Relaxed surfaces of NpPt2Si2 (P4/nmm)

Miller indices refer to the conventional cell with roughly a = 4.2 Å, c = 9.9 Å. A slab's termination, or an adsorbate's site, needn't be the most stable one. Unless it was free, the lattice is the bulk crystal's, which may come from another functional.

A (001) slab with CO added as an adsorbate (1 C, 4 Np, 1 O, 8 Pt and 8 Si atoms, net moment 0.4 μB), relaxed in RPBE with the first 12 atoms held:
22
Lattice="5.9904 0 0 0 6.0306 0 0 0 23.9797" pbc="T T F"
Pt 2.995 1.508 6.43
Pt 0 4.523 6.43
Si 1.498 0 7.541
Si 4.493 0 7.541
Si 1.498 3.015 7.541
Si 4.493 3.015 7.541
Pt 0 1.508 8.812
Pt 2.995 4.523 8.812
Np 2.995 1.508 10.043
Np 0 4.523 10.043
Si 0 1.508 11.23
Si 2.995 4.523 11.23
Pt 1.57 0.078 12.457
Pt 1.551 2.957 12.565
Pt 4.483 6.017 12.635
Pt 4.488 3.004 12.682
Si 0.081 4.49 13.727
Si 3.002 1.553 14.079
Np 0.015 1.272 15.032
Np 2.718 4.722 15.069
C 0.445 4.947 15.665
O 5.238 5.389 16.189

A (001) slab (4 Np, 8 Pt and 8 Si atoms, net moment 1.7 μB), relaxed in RPBE with the first 12 atoms held:
20
Lattice="5.9904 0 0 0 6.0306 0 0 0 23.9797" pbc="T T F"
Pt 2.995 1.508 6.43
Pt 0 4.523 6.43
Si 1.498 0 7.541
Si 4.493 0 7.541
Si 1.498 3.015 7.541
Si 4.493 3.015 7.541
Pt 0 1.508 8.812
Pt 2.995 4.523 8.812
Np 2.995 1.508 10.043
Np 0 4.523 10.043
Si 0 1.508 11.23
Si 2.995 4.523 11.23
Pt 4.495 0 12.601
Pt 1.501 3.02 12.614
Pt 4.501 3.013 12.61
Pt 1.499 6.027 12.59
Si 2.997 1.506 13.998
Si 0.002 4.526 14.019
Np 0.004 1.503 14.846
Np 2.997 4.528 14.846
